Relaxed point defects in Zr6O11 (Pmm2)

Each is one defect in a periodic cell, named by the atoms that it adds and removes. Nearby atoms may have rearranged, and its site needn't be the most stable one. Unless it was free, the lattice is the bulk crystal's, which may come from another functional.

One interstitial Mg atom (MgO88Zr48, charge -1, atomic moments summing to 0.5 μB), loosely relaxed in r2SCAN:
137
Lattice="7.174 -7.2078 0 -7.174 -7.2078 0 0 0 -15.6119" pbc="T T T"
Zr 3.58 -10.699 -15.59
Zr -3.621 -7.224 -15.608
Zr -0.005 -14.366 -15.55
Zr -0.011 -10.742 -15.54
O -3.651 -5.343 -14.666
O 3.925 -5.342 -14.714
O 0.058 -12.571 -14.577
O -3.746 -9.063 -14.645
O 3.559 -8.907 -14.571
O -0.168 -5.435 -14.602
O 0.094 -1.807 -14.605
O 0.022 -8.832 -14.544
O 1.931 -6.971 -14.159
O 1.779 -3.73 -14.083
O -1.799 -3.509 -14.14
O 1.721 -10.679 -13.961
O -2.127 -7.231 -13.988
O 5.478 -7.204 -13.955
O -1.631 -10.708 -13.941
O -5.348 -7.181 -13.948
Zr -1.832 -5.389 -13.181
Zr 1.846 -12.532 -13.1
Zr 1.755 -8.727 -13.117
Zr 1.835 -1.901 -13.113
Zr 5.386 -8.969 -12.986
Zr 5.313 -5.345 -13.017
Zr -1.611 -8.911 -12.897
Zr 1.451 -5.39 -12.843
O -3.475 -4.624 -12.23
O 3.411 -5.423 -12.095
O -0.265 -4.534 -12.103
O 0.012 -12.624 -11.99
O -3.578 -9.001 -11.998
O 3.485 -9.002 -11.966
O 0.089 -1.589 -11.996
O 0.204 -9.395 -11.861
Zr 3.672 -7.177 -10.567
Zr 6.791 -7.191 -10.594
Zr 3.664 -3.788 -10.586
Zr -0.391 -10.966 -10.522
Zr -3.246 -3.453 -10.484
Zr -3.26 -7.6 -10.403
Zr 0.091 -7.51 -10.383
Zr 0.083 -3.471 -10.388
Mg -5.129 -5.568 -10.152
O -3.083 -5.513 -9.874
O -0.041 -5.508 -9.602
O 3.548 -8.957 -9.365
O 3.346 -5.452 -9.374
O 0.198 -12.703 -9.307
O 0.123 -9.345 -9.298
O -3.654 -9.246 -9.347
O 0.112 -1.583 -9.34
O -1.837 -10.926 -8.893
O -1.703 -7.423 -8.895
O 5.311 -7.222 -8.939
O -1.71 -3.567 -8.903
O 2.249 -11.138 -8.814
O 1.62 -7.354 -8.821
O -4.918 -7.067 -8.763
O 1.541 -3.609 -8.815
Zr -1.786 -5.496 -8.053
Zr 1.84 -9.242 -7.967
Zr -5.376 -8.97 -7.922
Zr 1.737 -5.487 -7.904
Zr 5.312 -5.483 -7.876
Zr 5.374 -9.008 -7.775
Zr -1.743 -9.146 -7.713
Zr 1.7 -12.692 -7.497
O -0.107 -5.428 -6.881
O 3.524 -9.062 -6.764
O -3.619 -9.029 -6.771
O -3.471 -5.489 -6.839
O 3.595 -5.423 -6.812
O 0.028 -1.785 -6.77
O -0.162 -12.667 -6.668
O 0.094 -9.113 -6.734
O -1.758 -7.387 -6.281
O 5.327 -7.319 -6.287
O 1.775 -7.097 -6.26
O 1.773 -3.688 -6.285
O -1.799 -3.509 -6.288
O 1.777 -10.966 -6.205
O -1.814 -10.77 -6.242
O -5.412 -7.182 -6.18
Zr 0.015 -7.231 -5.251
Zr -0.007 -3.632 -5.287
Zr -3.528 -7.256 -5.238
Zr 7.104 -7.261 -5.171
Zr 3.529 -7.225 -5.236
Zr -3.543 -3.614 -5.226
Zr 3.527 -3.621 -5.245
Zr -0.036 -10.812 -5.146
O -3.58 -9.041 -4.181
O 3.574 -9.034 -4.176
O -3.653 -5.438 -4.227
O 0.003 -5.423 -4.237
O 3.571 -5.421 -4.214
O -0.063 -1.862 -4.178
O -0.007 -12.649 -4.133
O -0.037 -9.003 -4.147
O -1.837 -7.21 -3.666
O 1.79 -7.239 -3.678
O 5.376 -7.225 -3.652
O -1.854 -3.652 -3.686
O 1.789 -3.607 -3.689
O -1.773 -10.835 -3.628
O 1.746 -10.819 -3.615
O -5.441 -7.258 -3.618
Zr 1.79 -5.417 -2.676
Zr -1.761 -12.637 -2.597
Zr -1.802 -9.026 -2.608
Zr 1.796 -9.032 -2.598
Zr -5.416 -5.447 -2.619
Zr -1.849 -5.429 -2.62
Zr -1.803 -1.85 -2.636
Zr 1.77 -1.833 -2.609
O -3.609 -8.976 -1.597
O -0.002 -8.966 -1.553
O 3.6 -8.982 -1.57
O -3.631 -5.461 -1.619
O -0.014 -5.414 -1.622
O 3.588 -5.417 -1.633
O -0.03 -1.896 -1.585
O -0.004 -12.549 -1.531
O 1.81 -7.18 -1.11
O -1.84 -3.637 -1.092
O 1.782 -3.639 -1.084
O -1.793 -10.736 -1.018
O 1.791 -10.735 -0.993
O -5.444 -7.227 -1.018
O -1.804 -7.192 -1.03
O 5.428 -7.198 -1.035
Zr 0.036 -7.151 -0.112
Zr 3.599 -7.117 -0.027
Zr -0.039 -3.57 -0.034
Zr 3.557 -3.598 -0.042

One interstitial Mg atom (MgO88Zr48, charge +1, atomic moments summing to 0.6 μB), loosely relaxed in r2SCAN:
137
Lattice="7.174 -7.2078 0 -7.174 -7.2078 0 0 0 -15.6119" pbc="T T T"
Zr 0.118 -6.999 -15.566
Zr 0.098 -3.443 -15.592
Zr -0.139 -10.608 -15.547
Zr 3.496 -7.137 -15.542
Zr -3.621 -10.545 -15.423
O -0.383 -12.561 -14.88
Mg 1.677 -12.593 -14.748
O -3.539 -5.361 -14.678
O 0.336 -5.224 -14.658
O 3.414 -9.098 -14.639
O -0.016 -8.846 -14.554
O 3.581 -5.307 -14.6
O 0.114 -1.684 -14.544
O -3.653 -8.63 -14.447
O -1.641 -6.946 -14.207
O 5.254 -7.249 -14.142
O -1.701 -3.536 -14.146
O -1.938 -10.572 -13.997
O 1.852 -7.169 -13.98
O 1.982 -3.393 -13.866
O 1.381 -10.947 -13.742
O -5.912 -6.734 -13.382
Zr -1.777 -12.575 -13.209
Zr -1.83 -8.659 -13.088
Zr 1.758 -9.103 -13.036
Zr 5.397 -8.973 -13.018
Zr -2.059 -5.261 -12.97
Zr 1.813 -5.293 -13.016
Zr -5.314 -8.676 -12.888
O -3.714 -4.423 -12.258
O -0.119 -5.41 -12.096
O -0.464 -11.721 -11.986
O 3.602 -8.846 -11.988
O 3.714 -5.228 -11.961
Zr 1.679 -12.569 -11.853
O -0.119 -8.903 -11.896
O -0.027 -1.855 -11.948
O -3.357 -9.285 -11.764
Zr 3.447 -7.085 -10.551
Zr 0.175 -7.049 -10.588
Zr 0.081 -3.734 -10.618
Zr 3.641 -10.611 -10.45
Zr 3.178 -3.69 -10.49
Zr 0.065 -10.561 -10.348
Zr -3.618 -7.542 -10.33
Zr -0.067 -0.365 -10.314
O 0.498 -12.721 -9.984
O -4.105 -5.477 -10.022
O 3.598 -8.802 -9.363
O -0.237 -5.407 -9.359
O -0.332 -2.108 -9.373
O -0.073 -8.747 -9.316
O 3.678 -5.358 -9.297
O -3.535 -9.315 -9.169
O 1.774 -7.12 -9.001
O -1.405 -10.91 -8.89
O 1.703 -10.684 -8.919
O -2.144 -7.209 -8.851
O 5.592 -7.174 -8.928
O 1.661 -3.643 -8.928
O -5.413 -7.453 -8.849
O -2.323 -3.746 -8.772
Zr -5.372 -5.414 -8.109
Zr -1.748 -9.015 -7.887
Zr 1.778 -8.91 -7.868
Zr 1.786 -5.399 -7.868
Zr -1.852 -1.87 -7.89
Zr -1.753 -5.456 -7.797
Zr 5.305 -5.444 -7.838
Zr -5.251 -9.112 -7.653
O 0.073 -12.903 -7.079
O -3.672 -5.605 -6.999
O 0.014 -9.108 -6.752
O 3.521 -9.078 -6.781
O 3.539 -5.464 -6.755
O 0.043 -5.393 -6.77
O -0.037 -1.916 -6.805
O -3.434 -9.128 -6.642
O 1.773 -7.26 -6.355
O 5.319 -7.288 -6.372
O -1.72 -11.06 -6.263
O 1.791 -10.965 -6.323
O -1.734 -7.234 -6.317
O -1.815 -3.694 -6.296
O 1.852 -3.622 -6.273
O -5.33 -7.547 -6.104
Zr -0.048 -0.086 -5.364
Zr 0.002 -7.31 -5.255
Zr 3.572 -7.3 -5.282
Zr -3.624 -3.67 -5.297
Zr -0.008 -3.634 -5.261
Zr 0.067 -10.9 -5.239
Zr -3.531 -7.316 -5.181
Zr 3.665 -3.701 -5.225
O 0.219 -12.75 -4.366
O -3.385 -5.449 -4.334
O 0.045 -9.105 -4.187
O 3.625 -9.083 -4.23
O 0.025 -5.496 -4.226
O 3.598 -5.502 -4.183
O 0.122 -1.816 -4.183
O -3.511 -9.168 -4.085
O 5.41 -7.273 -3.77
O -1.711 -10.954 -3.658
O -1.744 -7.333 -3.713
O 1.815 -7.287 -3.732
O 1.806 -3.713 -3.682
O -1.647 -3.632 -3.713
O 1.858 -10.912 -3.619
O -5.065 -7.262 -3.409
Zr -1.673 -5.478 -2.77
Zr 1.802 -9.058 -2.698
Zr 1.812 -5.504 -2.674
Zr 5.255 -5.529 -2.652
Zr -1.758 -1.858 -2.686
Zr 1.857 -1.943 -2.667
Zr -1.761 -9.136 -2.609
Zr -5.411 -5.472 -2.544
O -0.112 -12.934 -1.791
O 3.551 -9.379 -1.712
O -3.42 -5.45 -1.681
O 0.079 -9.365 -1.635
O 3.524 -5.568 -1.571
O 0.086 -5.432 -1.6
O 0.095 -1.654 -1.587
O -3.575 -8.866 -1.474
O -1.544 -7.326 -1.179
O 1.794 -7.404 -1.094
O 5.181 -7.437 -1.136
O -1.604 -3.54 -1.123
O -1.923 -10.795 -1.027
O 1.873 -3.506 -1.031
O 1.751 -11.241 -0.724
O -5.365 -6.851 -0.548
Zr -3.31 -7.097 -0.19
Zr 6.956 -7.244 -0.118
Zr -3.392 -3.557 -0.127

One interstitial N atom (NO88Zr48, charge -3), relaxed in r2SCAN:
137
Lattice="7.174 -7.2078 0 -7.174 -7.2078 0 0 0 -15.6119" pbc="T T T"
Zr -3.59 -10.751 -15.565
Zr 0.023 -10.759 -15.583
Zr 3.567 -10.759 -15.584
Zr 0.006 -7.149 -15.557
Zr 3.584 -7.149 -15.557
Zr 0.006 -3.543 -15.565
O -0.031 -12.603 -14.601
O -0.009 -8.979 -14.587
O 3.6 -8.98 -14.587
O -3.554 -8.922 -14.573
O -3.552 -5.395 -14.601
O 0.064 -5.344 -14.6
O 3.529 -5.345 -14.599
O -0.027 -1.714 -14.573
O -5.378 -7.162 -14.238
O 1.795 -10.781 -14.06
O -1.84 -10.753 -13.99
O 1.796 -7.181 -13.962
O -1.721 -7.132 -13.985
O 5.313 -7.133 -13.986
O -1.742 -3.545 -13.99
O 1.796 -3.506 -13.98
Zr -5.379 -5.451 -13.052
Zr -1.688 -12.532 -12.982
Zr 1.794 -8.989 -12.963
Zr -5.379 -8.879 -12.962
Zr -1.83 -8.926 -13.006
Zr 5.419 -8.926 -13.005
Zr -1.896 -5.323 -12.982
Zr 1.795 -5.346 -12.978
O 0.11 -11.932 -12.128
O -3.694 -4.723 -12.128
O -0.064 -8.858 -11.984
O 3.653 -8.856 -11.984
O -0.07 -5.411 -12.021
O 3.66 -5.412 -12.021
O -3.59 -9.19 -11.94
O 0.006 -1.985 -11.941
N -5.38 -7.111 -11.592
Zr 0.22 -7.157 -10.556
Zr 3.368 -7.157 -10.555
Zr 0.169 -3.751 -10.526
Zr 3.419 -3.752 -10.526
Zr -0.03 -10.731 -10.42
Zr 3.618 -10.731 -10.42
Zr -3.64 -7.369 -10.359
Zr 0.054 -0.16 -10.359
O 0.18 -12.638 -9.556
O -3.766 -5.431 -9.556
O -3.621 -9.176 -9.352
O 0.033 -1.966 -9.353
O -0.053 -8.865 -9.343
O 3.64 -8.865 -9.342
O -0.183 -5.464 -9.32
O 3.769 -5.463 -9.318
O 1.794 -10.745 -8.866
O 1.794 -7.197 -8.936
O 1.792 -3.704 -8.897
O -1.554 -10.842 -8.802
O -5.38 -7.32 -8.818
O -2.08 -7.234 -8.814
O 5.666 -7.233 -8.815
O -2.031 -3.634 -8.802
Zr -5.38 -5.407 -7.972
Zr -1.772 -9.031 -7.886
Zr 1.794 -9.002 -7.85
Zr 1.794 -5.448 -7.873
Zr -1.814 -1.822 -7.887
Zr -1.786 -5.439 -7.848
Zr 5.373 -5.439 -7.848
Zr 1.794 -1.89 -7.798
O 0.054 -12.67 -6.832
O -3.551 -9.07 -6.757
O -0.006 -9.031 -6.759
O 3.595 -9.033 -6.76
O -3.64 -5.462 -6.832
O 0.025 -5.433 -6.769
O 3.563 -5.431 -6.768
O -0.036 -1.861 -6.758
O 1.794 -10.807 -6.279
O -5.38 -7.344 -6.255
O 1.794 -7.248 -6.277
O 1.794 -3.605 -6.256
O -1.786 -10.898 -6.225
O -1.779 -7.2 -6.242
O 5.367 -7.2 -6.242
O -1.8 -3.691 -6.225
Zr 0.015 -10.826 -5.254
Zr -3.597 -7.23 -5.262
Zr -3.602 -3.618 -5.253
Zr 0.011 -0.023 -5.262
Zr 0.001 -7.226 -5.227
Zr 3.587 -7.225 -5.226
Zr -0.01 -3.616 -5.225
Zr 3.597 -3.616 -5.224
O -0.003 -12.63 -4.213
O -3.595 -9.023 -4.172
O 0 -9.032 -4.178
O 3.588 -9.032 -4.178
O -3.582 -5.423 -4.213
O -0.001 -5.426 -4.176
O 3.589 -5.427 -4.175
O 0.01 -1.816 -4.172
O 1.795 -10.824 -3.66
O -5.38 -7.215 -3.688
O -1.806 -10.822 -3.618
O -1.786 -7.226 -3.627
O 1.794 -7.222 -3.638
O 5.376 -7.226 -3.628
O -1.781 -3.614 -3.618
O 1.795 -3.625 -3.634
Zr -5.379 -5.428 -2.653
Zr -1.782 -9.026 -2.6
Zr 1.795 -9.031 -2.614
Zr -1.777 -5.424 -2.613
Zr 1.795 -5.424 -2.599
Zr 5.366 -5.424 -2.612
Zr -1.803 -1.819 -2.6
Zr 1.795 -1.809 -2.636
O 0.001 -12.621 -1.604
O -3.583 -8.987 -1.573
O 0.012 -9.027 -1.574
O 3.578 -9.027 -1.575
O -3.586 -5.413 -1.604
O 0.006 -5.392 -1.575
O 3.583 -5.392 -1.575
O -0.001 -1.779 -1.573
O -5.379 -7.197 -1.14
O -1.792 -10.796 -0.997
O 1.795 -10.818 -1.047
O -1.77 -7.194 -1.018
O 1.795 -7.194 -1.009
O 5.36 -7.194 -1.018
O -1.792 -3.588 -0.997
O 1.795 -3.557 -1.012
Zr 0.026 -14.377 -0.051
Zr -3.609 -7.169 -0.051

One interstitial N atom (NO88Zr48, charge -1), relaxed in r2SCAN:
137
Lattice="7.174 -7.2078 0 -7.174 -7.2078 0 0 0 -15.6119" pbc="T T T"
Zr -7.165 -7.21 -15.576
Zr -3.58 -7.158 -15.546
O 0.056 -12.564 -14.594
O -3.624 -9.052 -14.589
O -0.06 -8.966 -14.648
O 3.639 -8.956 -14.598
O -0.137 -5.431 -14.628
O 3.619 -5.395 -14.603
O -3.598 -5.327 -14.591
O 0.063 -1.827 -14.585
O -1.757 -10.799 -14.105
O 1.781 -10.72 -14.074
O 1.795 -7.173 -14.069
O 1.764 -3.688 -14.066
O 5.508 -7.173 -13.966
O -5.348 -7.192 -13.923
O -1.937 -7.196 -13.943
O -1.773 -3.564 -13.94
Zr 1.745 -12.486 -13.077
Zr 1.828 -1.901 -13.125
Zr -1.636 -12.558 -13.009
Zr -1.833 -8.974 -12.99
Zr 1.806 -8.947 -13.03
Zr -1.769 -5.371 -12.961
Zr 1.97 -5.435 -12.977
Zr -1.735 -1.763 -12.959
O 0.006 -8.616 -12.14
O 3.581 -9.022 -11.997
O 3.759 -5.836 -12.024
O 0.124 -5.337 -12.048
O -3.722 -8.632 -11.919
O -3.699 -5.562 -11.936
O 0.172 -1.636 -11.921
N 0.098 -12.825 -11.825
O -1.817 -10.754 -11.512
Zr 3.542 -7.307 -10.456
Zr -0.001 -7.215 -10.525
Zr -3.173 -7.137 -10.462
Zr -3.425 -3.713 -10.518
Zr -0.13 -3.722 -10.504
Zr 0.042 -11.017 -10.38
Zr -3.579 -10.775 -10.305
Zr 6.934 -7.31 -10.333
O 0.044 -9.061 -9.512
O 3.569 -9.17 -9.391
O -3.432 -8.961 -9.366
O 0.189 -5.382 -9.357
O 3.635 -5.427 -9.436
O -0.11 -12.714 -9.261
O -3.626 -5.43 -9.283
O -0.021 -1.927 -9.348
O -5.443 -7.265 -8.99
O 1.665 -10.937 -8.924
O 1.889 -7.267 -8.905
O 5.342 -7.287 -8.891
O -1.656 -7.199 -8.907
O -1.768 -3.668 -8.944
O 1.978 -3.573 -8.893
O -1.769 -10.849 -8.844
Zr 1.794 -9.105 -7.965
Zr -5.35 -5.513 -7.863
Zr -1.788 -5.423 -7.86
Zr 1.794 -5.442 -7.888
Zr 1.778 -1.792 -7.883
Zr -1.779 -9.048 -7.847
Zr 5.393 -5.441 -7.805
Zr -1.81 -1.882 -7.842
O -3.585 -9.052 -6.798
O 0.046 -9.049 -6.844
O 3.559 -9.032 -6.808
O -3.551 -5.472 -6.759
O -0.012 -5.416 -6.796
O 3.594 -5.404 -6.795
O -0.001 -1.803 -6.786
O 0.005 -12.665 -6.739
O 1.818 -10.881 -6.304
O -1.774 -10.828 -6.276
O -1.776 -7.278 -6.291
O -5.366 -7.238 -6.295
O 1.792 -7.169 -6.298
O 5.369 -7.237 -6.278
O -1.8 -3.604 -6.306
O 1.778 -3.634 -6.286
Zr 0.028 -10.846 -5.258
Zr 0.023 -7.224 -5.264
Zr 3.564 -7.222 -5.261
Zr 3.581 -3.622 -5.267
Zr -3.564 -7.229 -5.241
Zr -3.596 -3.623 -5.243
Zr 0.009 -3.625 -5.249
Zr -0.005 -0.018 -5.24
O 0.011 -12.635 -4.175
O -3.573 -9.032 -4.2
O 0.016 -9.03 -4.236
O 3.587 -9.028 -4.212
O -3.584 -5.428 -4.185
O 0.009 -5.426 -4.209
O 3.584 -5.424 -4.206
O -0.006 -1.827 -4.192
O -1.782 -10.833 -3.68
O 1.804 -10.835 -3.673
O -1.795 -7.221 -3.66
O 1.799 -7.225 -3.678
O 5.397 -7.224 -3.651
O -1.796 -3.625 -3.656
O 1.797 -3.612 -3.669
O -5.378 -7.231 -3.645
Zr -1.81 -9.037 -2.653
Zr 1.804 -9.032 -2.652
Zr 1.802 -5.42 -2.653
Zr -1.766 -12.625 -2.64
Zr -5.373 -5.429 -2.617
Zr -1.807 -5.429 -2.626
Zr -1.771 -1.82 -2.633
Zr 1.797 -1.826 -2.614
O 0.015 -12.611 -1.579
O -3.584 -9.039 -1.593
O 0 -9.014 -1.631
O 3.599 -8.987 -1.604
O -3.585 -5.412 -1.574
O 0.001 -5.41 -1.611
O 3.597 -5.411 -1.604
O 0.007 -1.79 -1.579
O -1.787 -10.817 -1.098
O 1.81 -10.781 -1.061
O 1.798 -7.2 -1.067
O 1.792 -3.62 -1.053
O -5.367 -7.206 -0.988
O -1.81 -7.21 -1.015
O 5.401 -7.192 -1.009
O -1.792 -3.591 -1.027
Zr -3.558 -10.826 -0.047
Zr -0.014 -10.753 -0.041
Zr 3.589 -10.751 -0.008
Zr 0.008 -7.185 -0.036
Zr 3.585 -7.182 -0.025
Zr 0.002 -3.642 0

One interstitial N atom (NO88Zr48, charge -2, atomic moments summing to 0.5 μB), relaxed in r2SCAN:
137
Lattice="7.174 -7.2078 0 -7.174 -7.2078 0 0 0 -15.6119" pbc="T T T"
Zr -3.587 -10.737 -15.572
Zr 0.023 -10.741 -15.584
Zr 3.567 -10.741 -15.585
Zr 0.005 -7.117 -15.571
Zr 3.586 -7.117 -15.57
Zr 0.003 -3.529 -15.571
O -0.007 -12.594 -14.593
O 3.597 -8.95 -14.594
O -3.539 -8.915 -14.573
O -0.005 -8.949 -14.594
O -3.577 -5.386 -14.592
O 0.058 -5.325 -14.595
O 3.535 -5.324 -14.594
O -0.045 -1.707 -14.572
O -5.379 -7.178 -14.24
O 1.795 -10.756 -14.048
O -1.815 -10.74 -13.979
O 1.796 -7.156 -13.963
O -1.734 -7.109 -13.978
O 5.324 -7.11 -13.979
O -1.767 -3.533 -13.978
O 1.796 -3.489 -13.979
Zr -5.38 -5.461 -13.087
Zr -1.675 -12.51 -12.972
Zr -5.38 -8.873 -12.958
Zr -1.825 -8.9 -13.018
Zr 1.794 -8.941 -13.01
Zr 5.414 -8.9 -13.018
Zr -1.911 -5.302 -12.971
Zr 1.794 -5.309 -12.973
O 0.146 -11.92 -12.103
O -3.732 -4.711 -12.102
O -0.045 -8.9 -11.984
O 3.634 -8.896 -11.985
O -0.072 -5.406 -12.017
O 3.661 -5.408 -12.016
O -3.581 -9.181 -11.938
O -0.004 -1.976 -11.938
N -5.38 -7.104 -11.592
Zr 0.204 -7.171 -10.552
Zr 3.384 -7.17 -10.551
Zr 0.149 -3.76 -10.503
Zr 3.438 -3.76 -10.503
Zr -0.136 -10.762 -10.379
Zr -3.642 -7.371 -10.359
Zr -3.449 -3.555 -10.379
Zr 0.056 -0.162 -10.359
O 0.125 -12.639 -9.521
O -3.71 -5.431 -9.52
O -3.643 -9.165 -9.353
O -0.054 -8.905 -9.358
O 3.642 -8.906 -9.358
O 0.056 -1.955 -9.353
O -0.163 -5.484 -9.314
O 3.75 -5.482 -9.313
O 1.794 -10.764 -8.912
O 1.794 -7.223 -8.944
O 1.792 -3.717 -8.899
O -1.627 -10.845 -8.825
O -5.38 -7.301 -8.82
O -2.052 -7.252 -8.822
O 5.637 -7.25 -8.823
O -1.957 -3.638 -8.826
Zr 1.794 -12.608 -7.958
Zr -1.781 -9.028 -7.865
Zr 1.794 -9.029 -7.855
Zr 1.794 -5.468 -7.871
Zr -1.805 -1.82 -7.866
Zr -1.784 -5.462 -7.839
Zr 5.372 -5.462 -7.838
Zr 1.794 -1.89 -7.802
O 0.05 -12.673 -6.828
O -3.554 -9.073 -6.757
O 3.596 -9.05 -6.773
O -0.007 -9.049 -6.773
O -3.636 -5.465 -6.828
O 0.026 -5.449 -6.765
O 3.562 -5.447 -6.765
O -0.033 -1.865 -6.757
O 1.794 -10.819 -6.3
O -5.38 -7.348 -6.254
O 1.794 -7.267 -6.281
O 1.794 -3.609 -6.261
O -1.789 -10.905 -6.233
O -1.78 -7.213 -6.248
O 5.368 -7.213 -6.249
O -1.797 -3.699 -6.234
Zr 0.013 -10.833 -5.254
Zr -3.599 -7.235 -5.254
Zr -3.599 -3.626 -5.254
Zr 0.014 -0.028 -5.254
Zr 0.005 -7.226 -5.224
Zr 3.584 -7.226 -5.225
Zr -0.006 -3.621 -5.224
Zr 3.594 -3.621 -5.223
O -0.006 -12.635 -4.211
O -3.593 -9.028 -4.171
O 0.003 -9.037 -4.187
O 3.585 -9.037 -4.187
O -3.58 -5.428 -4.211
O 0.002 -5.429 -4.175
O 3.588 -5.43 -4.175
O 0.009 -1.821 -4.172
O 1.795 -10.83 -3.67
O -5.38 -7.217 -3.688
O -1.803 -10.825 -3.622
O -1.783 -7.229 -3.631
O 1.794 -7.225 -3.642
O 5.373 -7.23 -3.631
O -1.783 -3.617 -3.623
O 1.796 -3.626 -3.636
Zr -5.379 -5.429 -2.65
Zr -1.78 -9.031 -2.604
Zr 1.795 -9.039 -2.623
Zr -1.78 -5.427 -2.617
Zr 1.795 -5.426 -2.604
Zr 5.37 -5.427 -2.617
Zr -1.804 -1.823 -2.604
Zr 1.795 -1.812 -2.635
O 0 -12.617 -1.601
O -3.581 -8.979 -1.573
O 0.014 -9.027 -1.582
O 3.575 -9.028 -1.582
O -3.584 -5.409 -1.6
O 0.006 -5.385 -1.575
O 3.584 -5.384 -1.575
O -0.003 -1.771 -1.574
O -5.379 -7.189 -1.139
O -1.79 -10.787 -0.994
O 1.795 -10.816 -1.046
O -1.769 -7.185 -1.019
O 1.795 -7.18 -1.01
O 5.359 -7.185 -1.019
O -1.793 -3.579 -0.994
O 1.795 -3.545 -1.011
Zr 0.024 -14.37 -0.058
Zr -3.607 -7.162 -0.058
